Relaxed structures: I-42d CaGeN2(001) on Pnma Cs2S(100)

2 cells of CaGeN2(001) on 1 of Cs2S(100), with [100] along [010]; the film is strained by −1.5% and −4.2% in the plane and +5.8% along its normal. The learned potential PET-MAD placed the film on the substrate, for up to three pairs of terminations. DFT then relaxed up to 6 Å on each side of the interface, with the rest of the substrate held and the rest of the film rigid, and the same atoms of each slab alone.

The interface (22 Ca, 20 Cs, 22 Ge, 44 N and 10 S atoms), relaxed in r2SCAN+rVV10:
118
Lattice="5.354 0 0 0 10.4148 0 0 0 56" pbc="T T F"
Cs 1.345 7.256 7.012
Cs 1.335 1.041 7.348
S 4.008 9.224 8.417
S 1.339 4.094 8.667
Cs 4.019 5.867 9.551
Cs 4.017 1.847 10.362
Cs 1.342 8.659 10.907
Cs 1.342 4.43 12.089
S 1.339 1.16 12.815
S 4.016 6.367 12.947
Cs 4.016 9.656 13.742
Cs 4.016 3.384 14.779
Cs 1.339 7.031 15.217
Cs 1.339 0.759 16.254
S 1.339 4.048 17.049
S 4.016 9.255 17.181
Cs 4.016 5.966 17.977
Cs 4.016 1.823 19.013
Cs 1.339 8.592 19.452
Cs 1.339 4.449 20.488
S 1.339 1.16 21.284
S 4.016 6.367 21.416
Cs 4.006 9.643 22.224
Cs 4.043 3.369 23.177
Cs 1.415 7.01 23.833
Cs 1.233 0.681 24.752
S 1.431 3.953 25.443
S 3.842 9.248 25.716
Cs 4.175 6.124 26.485
Cs 4.049 1.915 27.05
Ca 2.079 9.097 27.934
N 1.637 6.629 27.956
N 1.506 0.94 28.059
Ca 1.381 4.306 28.156
Ge 1.054 1.463 29.648
Ge 1.05 6.876 29.589
N 1.731 3.084 30.213
N 0.002 5.619 30.358
N 1.782 8.34 30.356
N 0.02 0.593 30.835
Ge 0.892 4.305 31.384
Ca 3.61 6.943 31.369
Ca 3.53 1.786 31.475
Ge 0.898 9.516 31.507
N 2.226 5.212 32.331
N 4.967 3.435 32.388
N 2.248 10.389 32.446
N 4.983 8.552 32.458
Ca 0.846 1.649 33.306
Ge 3.576 4.308 33.267
Ge 3.601 9.484 33.314
Ca 0.915 6.861 33.421
N 2.666 2.96 34.162
N 2.667 8.181 34.236
N 4.503 0.35 34.289
N 4.483 5.566 34.259
Ge 3.575 1.676 35.165
Ca 0.897 4.279 35.166
Ge 3.575 6.883 35.165
Ca 0.897 9.487 35.166
N 2.236 0.783 36.097
N 4.913 2.569 36.096
N 2.236 5.99 36.097
N 4.913 7.777 36.096
Ge 0.896 1.677 37.029
Ca 3.575 4.28 37.03
Ge 0.896 6.885 37.029
Ca 3.575 9.488 37.03
N 5.334 0.375 37.968
N 1.816 2.979 37.966
N 5.334 5.582 37.968
N 1.816 8.186 37.966
Ca 3.574 1.675 38.906
Ge 0.898 4.279 38.905
Ca 3.574 6.883 38.906
Ge 0.898 9.487 38.905
N 4.913 3.387 39.837
N 2.236 5.173 39.836
N 4.913 8.594 39.837
N 2.236 10.38 39.836
Ca 0.898 1.677 40.77
Ge 3.573 4.281 40.768
Ca 0.898 6.884 40.77
Ge 3.573 9.488 40.768
N 4.493 0.375 41.706
N 2.657 2.979 41.707
N 4.493 5.583 41.706
N 2.657 8.186 41.707
Ge 3.575 1.676 42.645
Ca 0.897 4.279 42.646
Ge 3.575 6.883 42.645
Ca 0.897 9.487 42.646
N 2.219 0.779 43.542
N 2.219 5.987 43.542
N 4.905 2.566 43.6
N 4.905 7.773 43.6
Ge 0.905 1.662 44.512
Ca 3.565 4.301 44.491
Ge 0.905 6.869 44.512
Ca 3.565 9.508 44.491
N 5.351 0.338 45.435
N 5.351 5.545 45.435
N 1.827 2.95 45.463
N 1.827 8.158 45.463
Ge 0.932 4.264 46.391
Ge 0.932 9.472 46.391
Ca 3.66 1.756 46.468
Ca 3.66 6.963 46.468
N 2.255 5.128 47.339
N 2.255 10.336 47.339
N 4.976 3.438 47.434
N 4.976 8.645 47.434
Ge 3.843 4.684 48.174
Ge 3.843 9.892 48.174
Ca 0.986 1.683 48.584
Ca 0.986 6.891 48.584
N 4.296 0.955 48.958
N 4.296 6.162 48.958

The strained slab of I-42d CaGeN2(001) alone (22 Ca, 22 Ge and 44 N atoms), relaxed in r2SCAN+rVV10:
88
Lattice="5.354 0 0 0 10.4148 0 0 0 33.6" pbc="T T F"
N 2.852 0.948 6.795
N 2.852 6.155 6.796
Ca 3.598 4.115 7.134
Ca 3.599 9.323 7.134
Ge 1.353 1.402 7.551
Ge 1.353 6.609 7.552
N 0.045 0.315 8.25
N 0.045 5.522 8.249
N 1.816 2.952 8.423
N 1.816 8.16 8.423
Ca 3.655 1.546 9.254
Ge 0.884 4.248 9.323
Ca 3.655 6.754 9.254
Ge 0.884 9.455 9.323
N 4.864 3.37 10.204
N 4.864 8.578 10.204
N 2.175 5.165 10.304
N 2.174 10.373 10.303
Ca 0.914 1.698 11.202
Ge 3.551 4.265 11.177
Ca 0.914 6.906 11.202
Ge 3.551 9.473 11.177
N 4.494 0.377 12.081
N 4.494 5.584 12.081
N 2.655 2.989 12.159
N 2.655 8.197 12.159
Ge 3.581 1.67 13.052
Ca 0.903 4.273 13.053
Ge 3.581 6.877 13.052
Ca 0.903 9.481 13.053
N 2.242 0.777 13.983
N 4.919 2.563 13.982
N 2.242 5.984 13.983
N 4.919 7.771 13.982
Ge 0.902 1.671 14.915
Ca 3.581 4.274 14.916
Ge 0.902 6.879 14.915
Ca 3.581 9.482 14.916
N 5.34 0.369 15.854
N 1.822 2.973 15.852
N 5.34 5.577 15.854
N 1.822 8.18 15.852
Ca 3.58 1.669 16.793
Ge 0.904 4.274 16.791
Ca 3.58 6.877 16.793
Ge 0.904 9.481 16.791
N 4.919 3.381 17.723
N 2.242 5.167 17.722
N 4.919 8.588 17.723
N 2.242 10.374 17.722
Ca 0.904 1.671 18.656
Ge 3.579 4.275 18.655
Ca 0.904 6.878 18.656
Ge 3.579 9.482 18.655
N 4.499 0.369 19.592
N 2.663 2.973 19.594
N 4.499 5.577 19.592
N 2.663 8.18 19.594
Ge 3.581 1.67 20.531
Ca 0.903 4.273 20.532
Ge 3.581 6.877 20.531
Ca 0.903 9.481 20.532
N 2.225 0.773 21.428
N 2.225 5.981 21.428
N 4.912 2.56 21.487
N 4.912 7.767 21.487
Ge 0.911 1.656 22.399
Ca 3.571 4.295 22.377
Ge 0.911 6.863 22.399
Ca 3.571 9.502 22.377
N 0.003 0.332 23.321
N 1.833 2.945 23.349
N 0.003 5.539 23.321
N 1.833 8.152 23.349
Ge 0.939 4.258 24.277
Ge 0.939 9.466 24.277
Ca 3.666 1.75 24.354
Ca 3.666 6.957 24.354
N 2.26 5.122 25.225
N 2.26 10.33 25.225
N 4.982 3.432 25.321
N 4.982 8.639 25.321
Ge 3.849 4.679 26.06
Ge 3.849 9.886 26.06
Ca 0.992 1.677 26.471
Ca 0.992 6.885 26.471
N 4.302 0.949 26.844
N 4.302 6.157 26.844

The interface (22 Ca, 20 Cs, 22 Ge, 44 N and 10 S atoms), relaxed in r2SCAN+rVV10:
118
Lattice="5.354 0 0 0 10.4148 0 0 0 57.6" pbc="T T F"
Cs 4.019 3.322 7.252
Cs 1.341 0.136 8.119
S 1.337 3.793 9.127
S 4.013 9.387 9.603
Cs 4.021 6.098 10.048
Cs 4.018 1.869 11.243
Cs 1.34 8.602 11.769
Cs 1.344 4.422 12.623
S 1.339 1.16 13.505
S 4.016 6.367 13.637
Cs 4.016 9.656 14.433
Cs 4.016 3.384 15.469
Cs 1.339 7.031 15.908
Cs 1.339 0.759 16.944
S 1.339 4.048 17.739
S 4.016 9.255 17.872
Cs 4.016 5.966 18.667
Cs 4.016 1.823 19.703
Cs 1.339 8.592 20.142
Cs 1.339 4.449 21.178
S 1.339 1.16 21.974
S 4.016 6.367 22.106
Cs 4.016 9.789 23.196
Cs 4.043 3.351 23.832
Cs 1.346 7.007 24.098
S 1.4 4.229 25.926
Cs 1.324 0.884 26.607
S 4.011 9.164 27.201
Cs 1.35 7.086 27.768
Cs 4.108 4.138 27.888
Ca 3.34 9.588 29.733
N 2 0.962 29.99
N 1.848 5.235 30.183
Ca 2.663 3.304 30.914
Ge 0.443 5.851 31.003
Ge 0.674 0.926 31.13
N 4.682 10.206 31.606
N 0.853 7.49 31.674
N 4.525 4.764 31.755
N 1.091 2.202 32.361
Ca 2.841 6.31 32.421
Ge 0.057 8.811 32.666
Ge 0.094 3.642 32.928
Ca 2.98 0.855 32.993
N 4.058 7.987 33.644
N 1.426 4.669 33.741
N 1.352 9.682 33.683
N 4.089 2.782 33.824
Ge 2.73 8.84 34.621
Ca 0.212 1.103 34.658
Ge 2.748 3.735 34.676
Ca 0.09 6.339 34.673
N 3.648 10.25 35.455
N 3.699 5.014 35.609
N 1.846 2.449 35.662
N 1.836 7.635 35.667
Ge 2.766 1.099 36.526
Ca 0.088 3.702 36.528
Ge 2.766 6.306 36.526
Ca 0.088 8.909 36.528
N 1.427 0.206 37.458
N 4.104 1.992 37.457
N 1.427 5.413 37.458
N 4.104 7.199 37.457
Ge 0.088 1.1 38.39
Ca 2.766 3.703 38.391
Ge 0.088 6.308 38.39
Ca 2.766 8.911 38.391
N 1.007 2.402 39.327
N 4.525 5.005 39.328
N 1.007 7.609 39.327
N 4.525 10.213 39.328
Ca 2.765 1.098 40.267
Ge 0.089 3.702 40.266
Ca 2.765 6.306 40.267
Ge 0.089 8.91 40.266
N 4.104 2.81 41.198
N 1.427 4.596 41.197
N 4.104 8.017 41.198
N 1.427 9.803 41.197
Ca 0.089 1.099 42.131
Ge 2.765 3.704 42.129
Ca 0.089 6.307 42.131
Ge 2.765 8.911 42.129
N 1.848 2.402 43.068
N 3.684 5.005 43.066
N 1.848 7.609 43.068
N 3.684 10.213 43.066
Ge 2.766 1.099 44.006
Ca 0.088 3.702 44.007
Ge 2.766 6.306 44.006
Ca 0.088 8.909 44.007
N 1.411 0.202 44.903
N 1.411 5.41 44.903
N 4.097 1.988 44.961
N 4.097 7.196 44.961
Ge 0.096 1.085 45.873
Ca 2.756 3.723 45.852
Ge 0.096 6.292 45.873
Ca 2.756 8.931 45.852
N 1.019 2.373 46.824
N 4.543 4.968 46.796
N 1.019 7.581 46.824
N 4.543 10.175 46.796
Ca 2.852 1.179 47.829
Ge 0.124 3.687 47.752
Ca 2.852 6.386 47.829
Ge 0.124 8.895 47.752
N 1.446 4.551 48.7
N 1.446 9.758 48.7
N 4.168 2.861 48.795
N 4.168 8.068 48.795
Ge 3.034 4.107 49.535
Ge 3.034 9.315 49.535
Ca 0.177 1.106 49.945
Ca 0.177 6.314 49.945
N 3.487 0.378 50.319
N 3.487 5.585 50.319
